Relaxed structures from a DFT study of the coincidence interface of Cu(111) with W(110)

They can include metastable forms and reference structures, such as a clean host or a free molecule. Learned potentials proposed many of the starting structures, and made any amorphous part.

A slab (Cu75W64), relaxed in r2SCAN with the first 16 atoms held:
139
Lattice="0 8.7579 0 -12.641 0 0 0 0 28.0547" pbc="T T F"
W -11.088 0 22.056
W -7.928 0 22.056
W -4.767 0 22.056
W -1.607 0 22.056
W -9.508 2.189 22.056
W -6.348 2.189 22.056
W -3.187 2.189 22.056
W -0.027 2.189 22.056
W -11.088 4.379 22.056
W -7.928 4.379 22.056
W -4.767 4.379 22.056
W -1.607 4.379 22.056
W -9.508 6.568 22.056
W -6.348 6.568 22.056
W -3.187 6.568 22.056
W -0.027 6.568 22.056
Cu -10.152 6.92 7.147
Cu -2.543 6.92 7.147
Cu -11.413 0.352 7.178
Cu -8.882 0.363 7.158
Cu -6.348 0.385 7.182
Cu -3.813 0.363 7.158
Cu -1.282 0.352 7.178
Cu -10.155 2.537 7.168
Cu -2.54 2.537 7.168
Cu -0.027 2.535 7.198
Cu -7.617 2.566 7.179
Cu -5.078 2.566 7.179
Cu -11.416 4.725 7.172
Cu -8.886 4.737 7.165
Cu -3.81 4.737 7.165
Cu -1.279 4.725 7.172
Cu -6.348 4.761 7.192
Cu -7.615 6.944 7.18
Cu -5.081 6.944 7.18
Cu -0.027 6.925 7.172
Cu -11.424 1.774 9.248
Cu -8.892 1.827 9.193
Cu -3.804 1.827 9.193
Cu -1.271 1.774 9.248
Cu -6.348 1.884 9.224
Cu -10.166 3.981 9.194
Cu -2.53 3.981 9.194
Cu -7.619 4.054 9.217
Cu -5.076 4.054 9.217
Cu -11.422 6.16 9.205
Cu -8.893 6.204 9.187
Cu -3.802 6.204 9.187
Cu -1.273 6.16 9.205
Cu -6.348 6.261 9.229
Cu -10.156 8.363 9.181
Cu -7.614 8.436 9.208
Cu -5.081 8.436 9.208
Cu -2.54 8.363 9.181
Cu -0.027 3.953 9.258
Cu -0.027 8.352 9.255
Cu -10.131 1.024 11.234
Cu -2.564 1.024 11.234
Cu -8.881 3.32 11.227
Cu -3.814 3.32 11.227
Cu -10.137 5.406 11.221
Cu -2.558 5.406 11.221
Cu -8.872 7.699 11.212
Cu -3.823 7.699 11.212
Cu -7.622 1.221 11.273
Cu -5.074 1.221 11.273
Cu -11.395 3.131 11.335
Cu -1.3 3.131 11.335
Cu -6.348 3.449 11.313
Cu -0.027 5.3 11.317
Cu -7.624 5.6 11.278
Cu -5.071 5.6 11.278
Cu -11.387 7.529 11.276
Cu -1.308 7.529 11.276
Cu -6.348 7.827 11.311
Cu -0.027 0.951 11.422
Cu -11.1 0.084 13.302
Cu -1.595 0.084 13.302
Cu -6.348 2.021 13.295
Cu -9.518 2.185 13.296
Cu -3.177 2.185 13.296
Cu -7.894 4.25 13.296
Cu -4.801 4.25 13.296
Cu -11.145 4.53 13.3
Cu -1.55 4.53 13.3
Cu -6.348 6.402 13.302
Cu -9.491 6.562 13.283
Cu -3.204 6.562 13.283
Cu -0.027 6.734 13.299
Cu -7.895 8.63 13.293
Cu -4.8 8.63 13.293
W -9.512 0.005 15.346
W -3.183 0.005 15.346
W -11.137 2.194 15.32
W -1.558 2.194 15.32
W -9.52 4.373 15.337
W -3.175 4.373 15.337
W -7.928 2.188 15.355
W -4.768 2.188 15.355
W -6.348 4.376 15.371
W -0.027 4.39 15.387
W -11.081 6.573 15.36
W -7.93 6.566 15.361
W -4.765 6.566 15.361
W -1.614 6.573 15.36
W -6.348 8.757 15.369
W -0.027 8.751 15.377
W -11.087 0.005 17.593
W -1.608 0.005 17.593
W -9.516 2.191 17.575
W -6.348 2.186 17.597
W -3.179 2.191 17.575
W -0.027 2.193 17.593
W -11.086 4.38 17.594
W -7.93 4.375 17.593
W -4.765 4.375 17.593
W -1.609 4.38 17.594
W -9.507 6.568 17.592
W -6.348 6.565 17.597
W -3.189 6.568 17.592
W -0.027 6.573 17.604
W -7.929 8.757 17.594
W -4.766 8.757 17.594
W -9.507 0.002 19.858
W -6.348 0 19.86
W -3.188 0.002 19.858
W -0.027 0.001 19.862
W -11.088 2.19 19.858
W -7.928 2.189 19.86
W -4.767 2.189 19.86
W -1.608 2.19 19.858
W -9.507 4.377 19.858
W -6.348 4.378 19.86
W -3.188 4.377 19.858
W -0.027 4.378 19.863
W -11.087 6.569 19.861
W -7.927 6.568 19.861
W -4.768 6.568 19.861
W -1.608 6.569 19.861

A slab (Cu76W64), relaxed in r2SCAN with the first 16 atoms held:
140
Lattice="0 8.7579 0 -12.641 0 0 0 0 28.0547" pbc="T T F"
W -11.061 0 22.056
W -7.901 0 22.056
W -4.74 0 22.056
W -1.58 0 22.056
W -9.481 2.189 22.056
W -6.32 2.189 22.056
W -3.16 2.189 22.056
W 0 2.189 22.056
W -11.061 4.379 22.056
W -7.901 4.379 22.056
W -4.74 4.379 22.056
W -1.58 4.379 22.056
W -9.481 6.568 22.056
W -6.32 6.568 22.056
W -3.16 6.568 22.056
W 0 6.568 22.056
Cu -11.971 0.343 7.136
Cu -6.905 0.35 7.143
Cu -4.373 0.327 7.127
Cu -1.858 0.326 7.132
Cu -5.637 2.524 7.126
Cu -3.115 2.516 7.134
Cu -0.596 2.52 7.127
Cu -11.971 4.722 7.136
Cu -6.905 4.729 7.143
Cu -4.373 4.706 7.127
Cu -1.858 4.705 7.132
Cu -5.637 6.903 7.126
Cu -3.115 6.895 7.134
Cu -0.596 6.899 7.127
Cu -9.437 0.371 7.167
Cu -10.703 2.55 7.156
Cu -8.172 2.555 7.162
Cu -9.437 4.75 7.167
Cu -10.703 6.928 7.156
Cu -8.172 6.934 7.162
Cu -11.977 1.81 9.166
Cu -6.893 1.827 9.173
Cu -4.358 1.761 9.172
Cu -1.862 1.755 9.184
Cu -9.432 1.875 9.21
Cu -3.109 3.941 9.194
Cu -10.702 4.042 9.189
Cu -5.619 3.975 9.158
Cu -0.606 3.963 9.163
Cu -8.167 4.054 9.199
Cu -4.358 6.14 9.172
Cu -1.862 6.134 9.184
Cu -11.977 6.189 9.166
Cu -6.893 6.206 9.173
Cu -9.432 6.254 9.21
Cu -3.109 8.32 9.194
Cu -0.606 8.342 9.163
Cu -10.702 8.421 9.189
Cu -8.167 8.433 9.199
Cu -5.619 8.354 9.158
Cu -5.646 1.041 11.192
Cu -0.564 1.002 11.208
Cu -10.698 1.204 11.248
Cu -4.39 3.144 11.243
Cu -11.949 3.295 11.193
Cu -6.901 3.338 11.208
Cu -5.646 5.42 11.192
Cu -0.564 5.381 11.208
Cu -10.698 5.583 11.248
Cu -4.39 7.523 11.243
Cu -11.949 7.674 11.193
Cu -6.901 7.717 11.208
Cu -3.113 0.915 11.286
Cu -8.154 1.233 11.275
Cu -1.825 3.122 11.267
Cu -9.431 3.446 11.299
Cu -3.113 5.294 11.286
Cu -8.154 5.612 11.275
Cu -1.825 7.501 11.267
Cu -9.431 7.825 11.299
Cu -4.705 0.106 13.275
Cu -1.618 0.133 13.28
Cu -9.481 2.029 13.293
Cu -6.319 2.164 13.273
Cu -0.034 2.224 13.273
Cu -3.156 2.344 13.284
Cu -7.923 4.243 13.287
Cu -11.051 4.276 13.281
Cu -4.705 4.485 13.275
Cu -1.618 4.512 13.28
Cu -9.481 6.408 13.293
Cu -6.319 6.543 13.273
Cu -0.034 6.603 13.273
Cu -3.156 6.723 13.284
Cu -7.923 8.622 13.287
Cu -11.051 8.655 13.281
W -6.319 0.001 15.344
W -0.007 0.002 15.345
W -11.071 2.189 15.348
W -6.319 4.38 15.344
W -0.007 4.381 15.345
W -11.071 6.568 15.348
W -3.164 0.003 15.364
W -7.9 2.189 15.352
W -4.743 2.192 15.352
W -1.585 2.192 15.358
W -9.486 4.378 15.357
W -3.164 4.382 15.364
W -7.9 6.568 15.352
W -4.743 6.571 15.352
W -1.585 6.571 15.358
W -9.486 8.757 15.357
W -11.063 -0.001 17.59
W -4.744 0.003 17.593
W -1.582 0.005 17.595
W -9.483 2.187 17.592
W -6.323 2.19 17.59
W -3.163 2.195 17.597
W -0.002 2.192 17.591
W -11.063 4.378 17.59
W -7.902 4.377 17.59
W -4.744 4.382 17.593
W -1.582 4.384 17.595
W -9.483 6.566 17.592
W -6.323 6.569 17.59
W -3.163 6.574 17.597
W -0.002 6.571 17.591
W -7.902 8.756 17.59
W -9.482 0.001 19.859
W -6.322 0.001 19.859
W -3.162 0.001 19.861
W -0.001 0.001 19.859
W -11.062 2.19 19.859
W -7.902 2.19 19.859
W -4.742 2.191 19.86
W -1.581 2.191 19.861
W -9.482 4.38 19.859
W -6.322 4.38 19.859
W -3.162 4.38 19.861
W -0.001 4.38 19.859
W -11.062 6.569 19.859
W -7.902 6.569 19.859
W -4.742 6.569 19.86
W -1.581 6.57 19.861

A slab (Cu77W64), relaxed in r2SCAN with the first 16 atoms held:
141
Lattice="0 8.7579 0 -12.641 0 0 0 0 28.0547" pbc="T T F"
W -11.082 0 22.056
W -7.922 0 22.056
W -4.761 0 22.056
W -1.601 0 22.056
W -9.502 2.189 22.056
W -6.341 2.189 22.056
W -3.181 2.189 22.056
W -0.021 2.189 22.056
W -11.082 4.379 22.056
W -7.922 4.379 22.056
W -4.761 4.379 22.056
W -1.601 4.379 22.056
W -9.502 6.568 22.056
W -6.341 6.568 22.056
W -3.181 6.568 22.056
W -0.021 6.568 22.056
Cu -11.63 0.377 7.056
Cu -9.098 0.391 7.087
Cu -6.571 0.384 7.104
Cu -4.043 0.368 7.097
Cu -1.52 0.369 7.088
Cu -10.369 2.571 7.067
Cu -7.834 2.585 7.094
Cu -5.305 2.562 7.083
Cu -2.778 2.551 7.083
Cu -0.263 2.559 7.086
Cu -4.042 4.747 7.064
Cu -1.514 4.746 7.065
Cu -11.64 4.751 7.073
Cu -9.107 4.769 7.084
Cu -6.574 4.772 7.095
Cu -10.369 6.95 7.071
Cu -2.779 6.936 7.071
Cu -0.251 6.943 7.055
Cu -7.84 6.962 7.1
Cu -5.309 6.95 7.098
Cu -11.639 1.823 9.098
Cu -4.026 1.823 9.129
Cu -9.108 1.871 9.118
Cu -6.577 1.853 9.128
Cu -10.382 4.028 9.103
Cu -5.31 4.02 9.1
Cu -2.754 4.001 9.101
Cu -0.266 3.997 9.139
Cu -7.853 4.076 9.133
Cu -11.641 6.2 9.107
Cu -9.11 6.242 9.124
Cu -4.035 6.187 9.101
Cu -1.488 6.194 9.096
Cu -6.585 6.256 9.144
Cu -10.371 8.411 9.101
Cu -7.839 8.436 9.145
Cu -5.303 8.417 9.148
Cu -2.77 8.367 9.132
Cu -0.24 8.386 9.103
Cu -1.517 1.797 9.157
Cu -10.363 1.113 11.145
Cu -6.649 3.331 11.149
Cu -4.005 3.335 11.131
Cu -10.359 5.487 11.137
Cu -5.369 5.471 11.125
Cu -2.695 5.464 11.115
Cu -2.807 0.994 11.224
Cu -0.193 1.029 11.191
Cu -7.895 1.169 11.195
Cu -5.29 1.196 11.194
Cu -11.607 3.239 11.156
Cu -9.131 3.367 11.202
Cu -0.205 5.38 11.23
Cu -11.593 7.614 11.168
Cu -4.071 7.596 11.157
Cu -1.436 7.618 11.162
Cu -9.124 7.729 11.177
Cu -1.514 3.173 11.253
Cu -7.858 5.599 11.259
Cu -6.555 7.79 11.259
Cu -5.356 3.566 13.147
Cu -4.016 5.37 13.111
Cu -1.411 0.442 13.233
Cu -6.655 1.655 13.221
Cu -11.12 4.468 13.249
Cu -2.718 7.234 13.174
Cu -11.134 0.09 13.256
Cu -9.451 2.042 13.262
Cu -3.109 2.388 13.256
Cu -0.017 2.469 13.25
Cu -7.908 4.141 13.272
Cu -1.568 4.641 13.261
Cu -6.38 6.333 13.267
Cu -9.491 6.405 13.254
Cu -0.068 6.798 13.26
Cu -8.001 8.411 13.254
Cu -4.789 8.685 13.261
W -9.515 0.002 15.345
W -3.156 0.03 15.337
W -11.082 2.191 15.337
W -4.789 2.156 15.33
W -9.51 4.377 15.34
W -11.087 6.573 15.337
W -4.728 6.602 15.337
W -7.931 2.202 15.377
W -1.589 2.204 15.362
W -3.204 4.349 15.354
W -6.33 4.405 15.371
W -0.02 4.386 15.358
W -7.932 6.56 15.357
W -1.604 6.551 15.378
W -6.362 8.737 15.351
W -0.018 8.754 15.368
W -11.082 0.003 17.589
W -4.762 0.001 17.589
W -1.602 0.008 17.599
W -9.505 2.191 17.59
W -6.343 2.184 17.594
W -3.185 2.19 17.593
W -0.019 2.196 17.597
W -11.082 4.382 17.59
W -7.924 4.38 17.596
W -4.763 4.378 17.59
W -1.604 4.381 17.601
W -9.506 6.567 17.59
W -6.34 6.57 17.595
W -3.183 6.574 17.592
W -0.021 6.571 17.597
W -7.926 8.752 17.596
W -9.502 0.001 19.86
W -6.342 0.001 19.86
W -3.183 0.001 19.86
W -0.021 0.001 19.862
W -11.083 2.19 19.86
W -7.923 2.19 19.861
W -4.763 2.19 19.859
W -1.603 2.19 19.862
W -9.503 4.38 19.859
W -6.343 4.38 19.861
W -3.183 4.38 19.86
W -0.022 4.38 19.862
W -11.082 6.569 19.86
W -7.922 6.569 19.861
W -4.763 6.569 19.859
W -1.602 6.569 19.862

A slab (Cu78W64), relaxed in r2SCAN with the first 16 atoms held:
142
Lattice="0 8.7579 0 -12.641 0 0 0 0 28.0547" pbc="T T F"
W -11.061 0 22.056
W -7.901 0 22.056
W -4.74 0 22.056
W -1.58 0 22.056
W -9.481 2.189 22.056
W -6.32 2.189 22.056
W -3.16 2.189 22.056
W 0 2.189 22.056
W -11.061 4.379 22.056
W -7.901 4.379 22.056
W -4.74 4.379 22.056
W -1.58 4.379 22.056
W -9.481 6.568 22.056
W -6.32 6.568 22.056
W -3.16 6.568 22.056
W 0 6.568 22.056
Cu -12.442 0.486 7.037
Cu -9.916 0.466 7.018
Cu -7.38 0.46 7.004
Cu -4.851 0.475 7.006
Cu -2.325 0.481 7.013
Cu -8.648 2.648 7.007
Cu -11.18 2.667 7.031
Cu -6.114 2.657 7.005
Cu -3.588 2.669 7.007
Cu -1.062 2.675 7.029
Cu -9.916 4.845 7.018
Cu -7.38 4.839 7.004
Cu -12.442 4.865 7.037
Cu -4.851 4.854 7.006
Cu -2.325 4.86 7.013
Cu -11.18 7.046 7.031
Cu -8.648 7.027 7.007
Cu -6.114 7.036 7.005
Cu -3.588 7.047 7.007
Cu -1.062 7.054 7.029
Cu -9.923 1.919 9.048
Cu -7.367 1.911 9.036
Cu -8.645 4.099 9.037
Cu -6.097 4.109 9.046
Cu -3.593 4.119 9.05
Cu -9.923 6.298 9.048
Cu -7.367 6.29 9.036
Cu -8.645 8.478 9.037
Cu -6.097 8.488 9.046
Cu -3.593 8.498 9.05
Cu -4.842 1.928 9.056
Cu -2.334 1.932 9.051
Cu -12.454 1.952 9.086
Cu -11.195 4.127 9.071
Cu -1.071 4.136 9.07
Cu -12.454 6.331 9.086
Cu -4.842 6.307 9.056
Cu -2.334 6.311 9.051
Cu -11.195 8.506 9.071
Cu -1.071 8.515 9.07
Cu -3.558 1.148 11.131
Cu -11.231 1.203 11.139
Cu -8.645 1.201 11.057
Cu -6.062 1.177 11.106
Cu -1.1 1.204 11.141
Cu -9.952 3.388 11.081
Cu -7.339 3.385 11.064
Cu -2.331 3.362 11.092
Cu -3.558 5.527 11.131
Cu -11.231 5.582 11.139
Cu -8.645 5.58 11.057
Cu -6.062 5.556 11.106
Cu -1.1 5.583 11.141
Cu -2.331 7.741 11.092
Cu -9.952 7.767 11.081
Cu -7.339 7.764 11.064
Cu -4.797 3.343 11.151
Cu -12.504 3.403 11.186
Cu -4.797 7.722 11.151
Cu -12.504 7.782 11.186
Cu -7.378 0.851 13.13
Cu -8.634 3.316 13.108
Cu -7.378 5.23 13.13
Cu -8.634 7.695 13.108
Cu -4.741 0.462 13.218
Cu -9.896 1.405 13.165
Cu -12.589 1.824 13.241
Cu -3.267 2.476 13.22
Cu -6.093 2.818 13.187
Cu -11.196 3.823 13.224
Cu -1.503 4.249 13.235
Cu -4.741 4.841 13.218
Cu -9.896 5.784 13.165
Cu -12.589 6.203 13.241
Cu -3.267 6.855 13.22
Cu -6.093 7.197 13.187
Cu -11.196 8.202 13.224
Cu -1.503 8.628 13.235
W -3.161 0.003 15.314
W -1.585 2.183 15.304
W -3.161 4.382 15.314
W -1.585 6.562 15.304
W -6.321 0 15.371
W -11.052 2.183 15.379
W -7.897 2.187 15.362
W -4.744 2.19 15.36
W -12.636 4.372 15.353
W -9.473 4.373 15.369
W -6.321 4.379 15.371
W -11.052 6.562 15.379
W -7.897 6.566 15.362
W -4.744 6.569 15.36
W -12.636 8.751 15.353
W -9.473 8.752 15.369
W -4.734 0.004 17.592
W -9.479 2.184 17.609
W -6.317 2.193 17.606
W -3.155 2.191 17.572
W -0.004 2.182 17.587
W -11.061 4.371 17.605
W -7.898 4.378 17.608
W -4.734 4.383 17.592
W -1.581 4.375 17.57
W -9.479 6.563 17.609
W -6.317 6.572 17.606
W -3.155 6.57 17.572
W -0.004 6.561 17.587
W -11.061 8.75 17.605
W -7.898 8.757 17.608
W -1.581 8.754 17.57
W -11.064 2.188 19.863
W -7.898 2.188 19.865
W -4.735 2.189 19.859
W -1.581 2.188 19.852
W -9.482 4.377 19.865
W -6.316 4.378 19.864
W -3.157 4.378 19.853
W -0.003 4.377 19.858
W -11.064 6.567 19.863
W -7.898 6.567 19.865
W -4.735 6.568 19.859
W -1.581 6.567 19.852
W -9.482 8.756 19.865
W -6.316 8.757 19.864
W -3.157 8.757 19.853
W -0.003 8.756 19.858

A slab (Cu80W64), relaxed in r2SCAN with the first 16 atoms held:
144
Lattice="0 8.7579 0 -12.641 0 0 0 0 28.0547" pbc="T T F"
W -11.067 0 22.056
W -7.907 0 22.056
W -4.747 0 22.056
W -1.586 0 22.056
W -9.487 2.189 22.056
W -6.327 2.189 22.056
W -3.167 2.189 22.056
W -0.006 2.189 22.056
W -11.067 4.379 22.056
W -7.907 4.379 22.056
W -4.747 4.379 22.056
W -1.586 4.379 22.056
W -9.487 6.568 22.056
W -6.327 6.568 22.056
W -3.167 6.568 22.056
W -0.006 6.568 22.056
Cu -11.54 1.082 6.899
Cu -9.011 1.097 6.944
Cu -3.959 1.088 6.921
Cu -1.429 1.079 6.887
Cu -10.275 3.278 6.921
Cu -5.223 3.287 6.944
Cu -2.694 3.271 6.899
Cu -0.164 3.268 6.887
Cu -11.54 5.461 6.899
Cu -9.011 5.476 6.944
Cu -3.959 5.467 6.921
Cu -1.429 5.458 6.887
Cu -0.164 7.647 6.887
Cu -10.275 7.657 6.921
Cu -5.223 7.666 6.944
Cu -2.694 7.65 6.899
Cu -6.486 1.104 6.959
Cu -7.748 3.293 6.959
Cu -6.486 5.483 6.959
Cu -7.748 7.672 6.959
Cu -2.679 0.338 8.938
Cu -0.17 0.332 8.932
Cu -11.554 2.528 8.938
Cu -1.422 2.521 8.932
Cu -2.679 4.717 8.938
Cu -0.17 4.711 8.932
Cu -11.554 6.907 8.938
Cu -1.422 6.9 8.932
Cu -10.289 0.354 8.959
Cu -7.751 0.386 9.003
Cu -5.214 0.374 8.987
Cu -3.944 2.544 8.959
Cu -9.02 2.563 8.987
Cu -6.483 2.576 9.003
Cu -10.289 4.733 8.959
Cu -7.751 4.765 9.003
Cu -5.214 4.753 8.987
Cu -9.02 6.942 8.987
Cu -3.944 6.923 8.959
Cu -6.483 6.955 9.003
Cu -0.175 1.726 11.009
Cu -10.306 1.806 11.004
Cu -2.665 1.754 10.994
Cu -5.205 1.865 11.032
Cu -11.569 3.943 10.994
Cu -1.418 3.915 11.009
Cu -3.928 3.996 11.004
Cu -9.028 4.054 11.032
Cu -2.665 6.133 10.994
Cu -0.175 6.105 11.009
Cu -10.306 6.185 11.004
Cu -5.205 6.244 11.032
Cu -11.569 8.322 10.994
Cu -1.418 8.294 11.009
Cu -9.028 8.433 11.032
Cu -3.928 8.375 11.004
Cu -7.753 1.899 11.057
Cu -6.481 4.088 11.057
Cu -7.753 6.277 11.057
Cu -6.481 8.467 11.057
Cu -1.438 0.845 13.127
Cu -11.53 0.942 13.076
Cu -3.955 1.101 13.052
Cu -9.028 1.267 13.099
Cu -0.155 3.035 13.127
Cu -2.704 3.131 13.076
Cu -10.279 3.291 13.052
Cu -5.205 3.456 13.099
Cu -1.438 5.224 13.127
Cu -11.53 5.321 13.076
Cu -3.955 5.48 13.052
Cu -9.028 5.646 13.099
Cu -0.155 7.414 13.127
Cu -2.704 7.51 13.076
Cu -10.279 7.67 13.052
Cu -5.205 7.835 13.099
Cu -6.475 1.375 13.159
Cu -7.759 3.565 13.159
Cu -6.475 5.754 13.159
Cu -7.759 7.944 13.159
W -3.165 0.019 15.341
W -11.068 2.209 15.341
W -4.746 2.178 15.349
W -9.488 4.368 15.349
W -3.165 4.398 15.341
W -11.068 6.588 15.341
W -4.746 6.557 15.349
W -9.488 8.747 15.349
W -0.007 0.041 15.355
W -7.907 2.158 15.371
W -1.586 2.23 15.355
W -6.327 4.348 15.371
W -0.007 4.42 15.355
W -7.907 6.537 15.371
W -1.586 6.609 15.355
W -6.327 8.727 15.371
W -11.068 0.009 17.595
W -1.587 0.018 17.597
W -9.489 2.187 17.598
W -6.326 2.178 17.604
W -3.166 2.198 17.595
W -0.006 2.207 17.597
W -11.068 4.388 17.595
W -7.908 4.368 17.604
W -4.745 4.376 17.598
W -1.587 4.397 17.597
W -9.489 6.566 17.598
W -6.326 6.557 17.604
W -3.166 6.577 17.595
W -0.006 6.586 17.597
W -7.908 8.747 17.604
W -4.745 8.755 17.598
W -9.488 0 19.862
W -3.166 0.003 19.861
W -0.007 0.005 19.862
W -11.068 2.193 19.861
W -7.907 2.188 19.864
W -4.746 2.19 19.862
W -1.586 2.195 19.862
W -9.488 4.379 19.862
W -6.326 4.377 19.864
W -3.166 4.382 19.861
W -0.007 4.384 19.862
W -11.068 6.572 19.861
W -7.907 6.567 19.864
W -4.746 6.569 19.862
W -1.586 6.574 19.862
W -6.326 8.756 19.864

A slab (Cu80W64), relaxed in r2SCAN with the first 16 atoms held:
144
Lattice="0 8.7579 0 -12.641 0 0 0 0 28.0547" pbc="T T F"
W -11.034 0 22.056
W -7.873 0 22.056
W -4.713 0 22.056
W -1.553 0 22.056
W -12.614 2.189 22.056
W -9.453 2.189 22.056
W -6.293 2.189 22.056
W -3.133 2.189 22.056
W -11.034 4.379 22.056
W -7.873 4.379 22.056
W -4.713 4.379 22.056
W -1.553 4.379 22.056
W -12.614 6.568 22.056
W -9.453 6.568 22.056
W -6.293 6.568 22.056
W -3.133 6.568 22.056
Cu -7.243 1.082 6.905
Cu -4.713 1.075 6.881
Cu -2.183 1.082 6.905
Cu -8.507 3.28 6.93
Cu -5.978 3.266 6.887
Cu -3.448 3.266 6.887
Cu -0.919 3.28 6.93
Cu -7.243 5.461 6.905
Cu -4.713 5.454 6.881
Cu -2.183 5.461 6.905
Cu -5.978 7.645 6.887
Cu -3.448 7.645 6.887
Cu -8.507 7.659 6.93
Cu -0.919 7.659 6.93
Cu -12.296 1.098 6.951
Cu -9.771 1.098 6.951
Cu -11.034 3.292 6.959
Cu -12.296 5.477 6.951
Cu -9.771 5.477 6.951
Cu -11.034 7.67 6.959
Cu -5.966 0.331 8.93
Cu -3.46 0.331 8.93
Cu -7.228 2.532 8.944
Cu -4.713 2.517 8.928
Cu -2.198 2.532 8.944
Cu -5.966 4.71 8.93
Cu -3.46 4.71 8.93
Cu -7.228 6.911 8.944
Cu -4.713 6.896 8.928
Cu -2.198 6.911 8.944
Cu -11.034 0.385 9.003
Cu -8.495 0.362 8.971
Cu -0.931 0.362 8.971
Cu -12.302 2.568 8.995
Cu -9.765 2.568 8.995
Cu -8.495 4.741 8.971
Cu -0.931 4.741 8.971
Cu -11.034 4.764 9.003
Cu -12.302 6.947 8.995
Cu -9.765 6.947 8.995
Cu -5.957 1.733 10.997
Cu -3.469 1.733 10.997
Cu -8.482 1.833 11.015
Cu -0.944 1.833 11.015
Cu -4.713 3.908 11.009
Cu -7.211 3.964 10.992
Cu -2.216 3.964 10.992
Cu -12.306 4.072 11.045
Cu -9.761 4.072 11.045
Cu -5.957 6.112 10.997
Cu -3.469 6.112 10.997
Cu -8.482 6.212 11.015
Cu -0.944 6.212 11.015
Cu -7.211 8.343 10.992
Cu -4.713 8.287 11.009
Cu -2.216 8.343 10.992
Cu -12.306 8.451 11.045
Cu -9.761 8.451 11.045
Cu -11.034 1.899 11.06
Cu -11.034 6.278 11.06
Cu -4.713 0.828 13.133
Cu -7.246 1.013 13.053
Cu -2.181 1.013 13.053
Cu -12.314 1.329 13.132
Cu -9.753 1.329 13.132
Cu -5.99 3.069 13.101
Cu -3.436 3.069 13.101
Cu -8.495 3.374 13.067
Cu -0.931 3.374 13.067
Cu -4.713 5.207 13.133
Cu -7.246 5.392 13.053
Cu -2.181 5.392 13.053
Cu -12.314 5.708 13.132
Cu -9.753 5.708 13.132
Cu -5.99 7.448 13.101
Cu -3.436 7.448 13.101
Cu -8.495 7.753 13.067
Cu -0.931 7.753 13.067
Cu -11.034 3.577 13.166
Cu -11.034 7.956 13.166
W -6.292 0.026 15.346
W -3.134 0.026 15.346
W -7.872 2.188 15.34
W -1.554 2.188 15.34
W -6.292 4.405 15.346
W -3.134 4.405 15.346
W -7.872 6.567 15.34
W -1.554 6.567 15.34
W -11.034 2.152 15.373
W -4.713 2.227 15.356
W -12.614 4.351 15.36
W -9.453 4.351 15.36
W -11.034 6.531 15.373
W -4.713 6.606 15.356
W -12.614 8.73 15.36
W -9.453 8.73 15.36
W -7.872 -0.001 17.594
W -4.713 0.015 17.595
W -1.554 -0.001 17.594
W -12.615 2.178 17.6
W -9.452 2.178 17.6
W -6.293 2.2 17.594
W -3.133 2.2 17.594
W -11.034 4.363 17.604
W -7.872 4.378 17.594
W -4.713 4.394 17.595
W -1.554 4.378 17.594
W -12.615 6.557 17.6
W -9.452 6.557 17.6
W -6.293 6.579 17.594
W -3.133 6.579 17.594
W -11.034 8.742 17.604
W -6.293 0.002 19.86
W -3.133 0.002 19.86
W -11.034 2.185 19.864
W -7.872 2.189 19.86
W -4.713 2.193 19.861
W -1.554 2.189 19.86
W -12.615 4.376 19.862
W -9.453 4.376 19.862
W -6.293 4.381 19.86
W -3.133 4.381 19.86
W -11.034 6.564 19.864
W -7.872 6.568 19.86
W -4.713 6.572 19.861
W -1.554 6.568 19.86
W -12.615 8.755 19.862
W -9.453 8.755 19.862
